Relaxed structures from a DFT study of one Cr atom on free-standing monolayer h-BN with a four-atom hole (one N and its three neighbours)

They can include metastable forms and reference structures, such as a clean host or a free molecule. Learned potentials proposed many of the starting structures, and made any amorphous part.

A slab (B33CrN35, net moment 2 μB), relaxed in r2SCAN+rVV10:
69
Lattice="14.9964 0 0 -7.4982 12.9873 0 0 0 14" pbc="T T F"
N 6.165 10.819 6.743
N 6.24 6.528 6.944
B 4.99 7.25 6.93
N 4.989 8.689 6.901
N 7.495 8.697 6.934
B 3.745 9.42 6.949
B 6.254 9.418 6.865
N 4.976 0.035 7.036
Cr 0.669 0.428 7.009
B 3.725 0.753 7.025
B 6.236 0.756 7.041
N -1.222 2.155 6.964
N 1.202 2.214 7.001
N 3.728 2.193 7.016
N 6.234 2.199 7.029
N 8.738 2.202 7.049
N 11.244 2.203 7.044
B -0.045 2.941 6.981
B 2.479 2.911 7.002
B 4.985 2.919 7.011
B 7.491 2.922 7.026
B 9.997 2.92 7.029
B 12.524 2.875 6.997
N -2.501 4.346 6.983
N -0.017 4.387 6.977
N 2.483 4.354 6.986
N 4.985 4.361 6.986
N 7.488 4.364 6.998
N 9.99 4.364 7
B -1.266 5.09 6.977
B 1.231 5.091 6.977
B 3.737 5.084 6.975
B 6.24 5.087 6.975
B 8.74 5.087 6.991
B 11.244 5.078 6.99
N -3.761 6.528 6.987
N -1.263 6.533 6.981
N 1.24 6.531 6.972
N 3.738 6.525 6.953
N 8.738 6.531 6.977
B -2.512 7.249 6.99
B -0.013 7.252 6.982
B 2.491 7.253 6.962
B 7.491 7.259 6.952
B 9.984 7.26 6.985
N -5.021 8.71 6.994
N -2.508 8.688 7.005
N -0.009 8.694 6.997
N 2.491 8.694 6.968
B -3.758 9.407 7.009
B -1.26 9.412 7.012
B 1.241 9.416 6.998
B 8.717 9.47 6.982
N -3.743 10.84 7.021
N -6.279 10.914 7.023
N -1.257 10.857 7.03
N 1.241 10.859 7.029
N 3.739 10.858 6.996
B -5.009 11.539 7.021
B -2.51 11.569 7.031
B -0.007 11.579 7.041
B 2.496 11.582 7.045
B 5.021 11.599 6.997
N -5.015 12.983 7.022
N 7.484 0.036 7.053
N 9.984 0.037 7.09
B 8.739 0.758 7.066
B 11.249 0.768 7.123
N 4.919 12.979 7.257

A slab (B33CrN35, net moment 2 μB), relaxed in r2SCAN+rVV10:
69
Lattice="14.9964 0 0 -7.4982 12.9873 0 0 0 14" pbc="T T F"
N 4.92 12.938 6.735
B 8.74 0.719 6.925
B 11.25 0.728 6.864
N 8.739 2.162 6.939
N 11.245 2.164 6.937
B 2.497 11.543 6.947
N -0.013 12.984 6.943
N 2.487 12.985 6.9
Cr 0.676 0.381 6.989
B 3.729 0.714 6.978
B 6.238 0.717 6.958
N -1.222 2.116 7.022
N 1.203 2.172 6.999
N 3.729 2.154 6.988
N 6.235 2.159 6.968
B 12.524 2.837 6.984
B -0.044 2.9 7.01
B 2.48 2.871 7
B 4.987 2.88 6.988
B 7.492 2.883 6.965
B 9.998 2.881 6.952
N -0.016 4.347 7.012
N 2.484 4.314 7.014
N 4.987 4.322 7.01
N 7.489 4.325 6.988
N 9.99 4.325 6.977
N 12.496 4.307 6.994
B 3.738 5.044 7.022
B 6.242 5.048 7.013
B 8.741 5.049 6.987
B 11.245 5.039 6.986
B -1.265 5.05 7.005
B 1.232 5.05 7.016
N -1.262 6.493 7
N 1.241 6.491 7.019
N 3.739 6.485 7.04
N 6.241 6.489 7.041
N 8.739 6.492 6.997
N 11.236 6.489 6.986
B -2.511 7.209 6.986
B -0.012 7.212 7.004
B 2.492 7.213 7.03
B 7.493 7.221 7.027
B 9.985 7.222 6.988
N -2.506 8.649 6.975
N -0.008 8.654 6.99
N 2.492 8.654 7.024
N 7.496 8.659 7.045
N 9.976 8.671 6.981
B -3.757 9.368 6.971
B -1.258 9.372 6.974
B 1.242 9.376 6.993
B 3.746 9.38 7.044
B 8.718 9.432 6.994
N -3.741 10.8 6.967
N -1.256 10.818 6.961
N 1.242 10.819 6.963
N 3.74 10.818 6.997
N -6.277 10.877 6.96
B -5.006 11.499 6.967
B -2.508 11.53 6.963
B -0.006 11.54 6.953
B 5.021 11.558 6.999
N -5.011 12.943 6.978
N -2.519 12.983 6.965
B 4.991 7.211 7.059
N 4.989 8.65 7.09
B 6.255 9.38 7.126
N 6.164 10.779 7.265

A slab (B33CrN35), relaxed in r2SCAN+rVV10:
69
Lattice="14.9964 0 0 -7.4982 12.9873 0 0 0 14" pbc="T T F"
N 6.22 10.786 6.684
B 5.004 7.217 6.848
N 5.003 8.659 6.821
B 6.27 9.371 6.829
N 4.943 0.005 6.944
B 3.659 0.709 6.924
N 3.721 2.165 6.918
N 6.232 2.16 6.942
B 2.505 2.917 6.94
B 4.983 2.88 6.917
N 4.99 4.326 6.896
N 7.495 4.318 6.95
N 2.497 4.358 6.916
B 6.246 5.04 6.907
B 1.247 5.091 6.936
B 3.75 5.067 6.889
N 1.248 6.527 6.92
N 3.749 6.508 6.865
N 6.246 6.482 6.879
B 2.502 7.238 6.886
B 7.498 7.195 6.933
N 7.496 8.635 6.932
N 2.501 8.679 6.888
B 1.244 9.396 6.93
B 3.758 9.391 6.869
N 3.765 10.829 6.931
N -5.099 12.975 6.939
N 7.473 0.004 6.983
Cr 0.518 0.607 6.973
B 6.211 0.718 6.955
B 8.736 0.719 7.021
N -1.169 2.124 7.002
N 8.748 2.159 7.014
N 1.226 2.268 6.989
B 12.56 2.83 7.028
B 7.494 2.875 6.968
B 10.014 2.871 7.027
B -0.027 2.969 6.996
N -2.482 4.307 7.016
N 10.004 4.315 7.012
N -0.008 4.399 6.974
B 8.751 5.033 6.985
B 11.259 5.03 7.023
B -1.264 5.08 6.992
N -1.263 6.521 6.987
N 8.746 6.476 6.996
N 11.245 6.483 7.033
B -2.514 7.227 7.016
B -0.01 7.239 6.953
B 9.991 7.202 7.042
N -2.519 8.67 7.018
N -0.011 8.679 6.952
B -3.773 9.385 7.05
B -1.268 9.394 6.984
N -3.787 10.822 7.014
N -1.275 10.835 6.981
N 1.245 10.835 6.956
B -5.059 11.556 7.032
B -2.539 11.55 6.981
B -0.017 11.551 6.975
B 2.505 11.552 6.985
B 5.055 11.559 6.994
N 9.99 0 7.061
B 11.259 0.722 7.14
N 11.272 2.156 7.062
N 9.981 8.649 7.082
B 8.719 9.374 7.071
N 8.731 10.793 7.262
N 4.926 12.921 7.316

A slab (B33CrN35), relaxed in r2SCAN+rVV10:
69
Lattice="14.9964 0 0 -7.4982 12.9873 0 0 0 14" pbc="T T F"
N 12.462 0.028 6.745
N 1.224 2.26 6.683
N 9.991 0.02 6.937
B 11.246 0.753 6.947
B 2.489 2.876 6.866
N 2.499 4.335 6.941
N 7.484 0.007 6.994
B 3.664 0.695 6.999
B 6.219 0.722 7.005
B 8.733 0.735 6.983
N 3.723 2.147 6.954
N 6.227 2.166 7.012
N 8.728 2.176 7.032
B -0.019 2.83 7.006
B 4.972 2.88 6.991
B 7.475 2.893 7.041
N 4.989 4.332 6.999
B 1.249 5.042 7.018
B 3.748 5.063 6.986
N 1.259 6.492 7.05
N 3.761 6.514 7.022
B 2.51 7.227 7.03
N 2.519 8.674 7.025
B 1.267 9.388 7.03
B 3.771 9.411 7.024
N -1.223 10.82 7.044
N 1.266 10.834 7
N 3.764 10.858 6.991
B -4.917 11.523 7.047
B -2.471 11.541 7.044
B 0.013 11.551 7.01
B 2.511 11.563 6.964
B 5.039 11.589 6.979
Cr 7.772 12.24 7.05
N -5.081 12.936 7.031
N -2.533 12.983 7.015
N 11.221 2.18 7.089
B 9.974 2.898 7.093
N -0.007 4.311 7.072
N 7.484 4.338 7.075
N 9.984 4.337 7.15
B -1.249 5.037 7.144
B 6.236 5.061 7.051
B 8.734 5.059 7.122
N -1.236 6.481 7.13
N 6.248 6.511 7.076
N 8.745 6.504 7.135
B -2.484 7.201 7.143
B 0.013 7.212 7.084
B 7.496 7.233 7.109
B 10.007 7.205 7.146
B 5.01 7.251 7.055
N -4.976 8.644 7.125
N -2.473 8.642 7.115
N 0.02 8.657 7.066
N 5.028 8.706 7.065
N 7.508 8.684 7.111
B -3.717 9.361 7.106
B -1.228 9.376 7.076
B 8.768 9.36 7.1
B 6.28 9.468 7.095
N -6.147 10.789 7.056
N -3.687 10.794 7.07
N 6.288 10.92 7.08
B 12.474 2.871 7.184
N 12.491 4.324 7.198
B 11.241 5.045 7.179
N -3.74 6.485 7.167
N -1.272 2.205 7.317

A slab (B33CrN35), relaxed in r2SCAN+rVV10:
69
Lattice="14.9964 0 0 -7.4982 12.9873 0 0 0 14" pbc="T T F"
N 8.735 10.788 6.743
N 4.926 12.921 6.684
N 9.99 0 6.94
B 11.259 0.722 6.863
N 11.272 2.155 6.947
N 9.981 8.648 6.93
B 8.719 9.37 6.941
N 7.473 0.004 7.02
Cr 0.513 0.611 7.042
B 8.736 0.719 6.983
N -1.168 2.124 7.019
N 8.748 2.159 6.994
N 1.226 2.27 7.046
B 12.56 2.83 6.989
B 7.493 2.875 7.044
B 10.014 2.871 6.984
B -0.026 2.97 7.035
N -2.482 4.306 7.005
N 10.004 4.314 7.003
B 8.751 5.032 7.032
B 11.259 5.03 6.996
B -1.263 5.081 7.034
N -1.263 6.521 7.035
N 8.746 6.475 7.022
N 11.245 6.482 6.985
B -2.514 7.227 7.001
B 9.992 7.2 6.974
N -2.519 8.67 6.994
B -3.773 9.384 6.959
B -1.268 9.394 7.026
N -3.788 10.822 6.99
N -1.275 10.835 7.023
N 1.245 10.835 7.048
B -5.059 11.558 6.975
B -2.539 11.551 7.023
B -0.017 11.551 7.028
B 2.505 11.552 7.017
B 5.055 11.56 7.007
N 4.942 0.005 7.062
B 3.657 0.709 7.089
B 6.21 0.717 7.052
N 3.72 2.164 7.103
N 6.232 2.16 7.07
B 2.504 2.917 7.09
B 4.982 2.88 7.102
N 4.99 4.326 7.126
N 7.495 4.317 7.067
N -0.008 4.401 7.059
N 2.497 4.359 7.115
B 6.246 5.039 7.113
B 1.247 5.091 7.096
B 3.75 5.067 7.137
N 1.248 6.528 7.107
N 6.246 6.482 7.141
B -0.01 7.24 7.069
B 2.502 7.239 7.135
B 7.498 7.194 7.084
N 7.496 8.633 7.082
N -0.011 8.68 7.062
N 2.501 8.679 7.126
B 1.244 9.396 7.081
B 3.759 9.391 7.141
N 3.765 10.829 7.072
N -5.102 12.976 7.072
N 3.75 6.509 7.159
B 5.004 7.217 7.171
N 5.004 8.66 7.192
B 6.271 9.371 7.18
N 6.221 10.787 7.316

A slab (B33N35), relaxed in r2SCAN+rVV10:
68
Lattice="14.9964 0 0 -7.4982 12.9873 0 0 0 14" pbc="T T F"
N 7.486 0.035 0.019
N 4.916 0.055 0.02
N 10.055 0.055 0.025
N 2.272 0.326 0.029
N 12.699 0.326 0.033
B 3.666 0.807 0.025
B 6.211 0.752 0.02
B 8.76 0.752 0.023
B 11.305 0.807 0.03
N 1.383 1.866 0.034
N 13.588 1.866 0.036
N 3.771 2.218 0.029
N 6.239 2.195 0.024
N 8.732 2.195 0.027
N 11.2 2.218 0.034
B -0.012 2.441 0.037
B 2.497 2.833 0.034
B 12.475 2.833 0.037
B 5.005 2.931 0.029
B 7.486 2.917 0.028
B 9.966 2.931 0.032
N -0.012 4.103 0.04
N 2.47 4.292 0.039
N 12.501 4.292 0.04
N 4.985 4.367 0.035
N 7.486 4.363 0.033
N 9.986 4.367 0.037
B -1.228 4.963 0.04
B 1.203 4.963 0.04
B 3.721 5.065 0.039
B 6.233 5.086 0.036
B 8.738 5.086 0.036
B 11.25 5.065 0.039
N -3.763 6.527 0.039
N -1.253 6.467 0.039
N 1.228 6.467 0.04
N 3.738 6.527 0.041
N 6.232 6.526 0.039
N 8.74 6.526 0.038
B -2.513 7.248 0.037
B -0.012 7.221 0.038
B 2.488 7.248 0.04
B 7.486 7.227 0.038
B 4.996 7.272 0.04
B 9.976 7.272 0.037
N -2.56 8.73 0.033
N -0.013 8.692 0.033
N 2.535 8.73 0.036
N 5.04 8.742 0.038
N 7.486 8.652 0.037
N 9.932 8.742 0.034
B -1.287 9.428 0.029
B 1.262 9.428 0.031
B 6.316 9.449 0.036
B 8.655 9.449 0.034
B -3.85 9.504 0.031
B 3.825 9.504 0.035
N -1.32 10.879 0.023
N 1.295 10.879 0.026
N 6.597 10.896 0.033
N 8.375 10.896 0.032
N -3.987 10.986 0.027
N 3.962 10.986 0.031
B -2.634 11.609 0.023
B -0.013 11.579 0.022
B 2.609 11.609 0.027
B -5.426 11.817 0.03
B 5.401 11.818 0.032
